Relaxed crystal structures

CsNiO2 (I4/mcm), relaxed in r2SCAN:
{"group": "I4/mcm", "cell": {"a": 5.255, "c": 9.895}, "sites": [["Cs", "4a", 0, 0, 0.25], ["Ni", "4d", 0, 0.5, 0], ["O", "8h", 0.2407, 0.7407, 0]]}

Cs3Ni2O5 (Cmmm), relaxed in r2SCAN:
{"group": "Cmmm", "cell": {"a": 9, "b": 10.372, "c": 5.358}, "sites": [["O", "2a", 0, 0, 0], ["Cs", "4e", 0.25, 0.25, 0], ["Cs", "2d", 0, 0, 0.5], ["Ni", "2b", 0.5, 0, 0], ["Ni", "2c", 0.5, 0, 0.5], ["O", "8n", 0.5, -0.1152, 0.2516]]}

Cs5Ni4O9 (Immm), relaxed in r2SCAN:
{"group": "Immm", "cell": {"a": 5.466, "b": 5.344, "c": 27.987}, "sites": [["Cs", "2a", 0, 0, 0], ["O", "2b", 0, 0.5, 0.5], ["Cs", "4i", 0, 0, 0.4302], ["Cs", "4j", 0.5, 0, 0.22], ["Ni", "4i", 0, 0, 0.1419], ["Ni", "4j", 0.5, 0, 0.3566], ["O", "8l", 0, 0.2533, 0.0997], ["O", "8l", 0, 0.2466, 0.1857]]}

Cs5Ni4O9 (Imm2), relaxed in r2SCAN:
{"group": "Imm2", "cell": {"a": 5.41, "b": 28.081, "c": 5.36}, "sites": [["Cs", "2a", 0, 0, 0], ["Cs", "4d", 0, 0.2795, 0.4765], ["Cs", "4d", 0, 0.4305, 0.0008], ["Ni", "4d", 0, 0.1416, 0.987], ["Ni", "4d", 0, 0.143, 0.4873], ["O", "2b", 0, 0.5, 0.5005], ["O", "4d", 0, 0.0994, 0.2491], ["O", "4d", 0, 0.0994, 0.742], ["O", "4d", 0, 0.1853, 0.2257], ["O", "4d", 0, 0.1853, 0.7324]]}

Rb5Ni4O9 (Imm2), relaxed in r2SCAN:
{"group": "Imm2", "cell": {"a": 5.125, "b": 26.789, "c": 5.338}, "sites": [["Rb", "2a", 0, 0, 0], ["Rb", "4d", 0, 0.2781, 0.4806], ["Rb", "4d", 0, 0.4321, 0.0051], ["Ni", "4d", 0, 0.1407, 0.9904], ["Ni", "4d", 0, 0.1424, 0.4903], ["O", "2b", 0, 0.5, 0.5573], ["O", "4d", 0, 0.0966, 0.2521], ["O", "4d", 0, 0.0963, 0.7439], ["O", "4d", 0, 0.1866, 0.2291], ["O", "4d", 0, 0.1868, 0.7369]]}
